Relaxed structures: CsBe4P3

In CsBe4P3, every Be atom was replaced by Mg or Cd. Each began in the structure of CsBe4P3, and the atoms and the lattice relaxed within its symmetry.

CsBe4P3 (P4/mmm), relaxed in PBEsol (Quantum ESPRESSO):
{"group": "P4/mmm", "cell": {"a": 3.647, "c": 9.928}, "sites": [["Be", "4i", 0, 0.5, 0.3602], ["Cs", "1a", 0, 0, 0], ["P", "1b", 0, 0, 0.5], ["P", "2h", 0.5, 0.5, 0.244]]}

CsBe4P3 (P4/mmm), relaxed in LDA (GPAW):
{"group": "P4/mmm", "cell": {"a": 3.619, "c": 9.837}, "sites": [["Be", "4i", 0, 0.5, 0.3597], ["Cs", "1a", 0, 0, 0], ["P", "1b", 0, 0, 0.5], ["P", "2h", 0.5, 0.5, 0.2429]]}

CsMg4P3 (P4/mmm), relaxed in PBEsol (Quantum ESPRESSO):
{"group": "P4/mmm", "cell": {"a": 4.352, "c": 10.39}, "sites": [["Cs", "1a", 0, 0, 0], ["Mg", "4i", 0, 0.5, 0.3438], ["P", "1b", 0, 0, 0.5], ["P", "2h", 0.5, 0.5, 0.2212]]}

CsMg4P3 (P4/mmm), relaxed in LDA (GPAW):
{"group": "P4/mmm", "cell": {"a": 4.302, "c": 10.219}, "sites": [["Cs", "1a", 0, 0, 0], ["Mg", "4i", 0, 0.5, 0.3427], ["P", "1b", 0, 0, 0.5], ["P", "2h", 0.5, 0.5, 0.2187]]}

CsCd4P3 (P4/mmm), relaxed in PBEsol (Quantum ESPRESSO):
{"group": "P4/mmm", "cell": {"a": 4.384, "c": 10.473}, "sites": [["Cd", "4i", 0, 0.5, 0.3379], ["Cs", "1a", 0, 0, 0], ["P", "1b", 0, 0, 0.5], ["P", "2h", 0.5, 0.5, 0.2036]]}
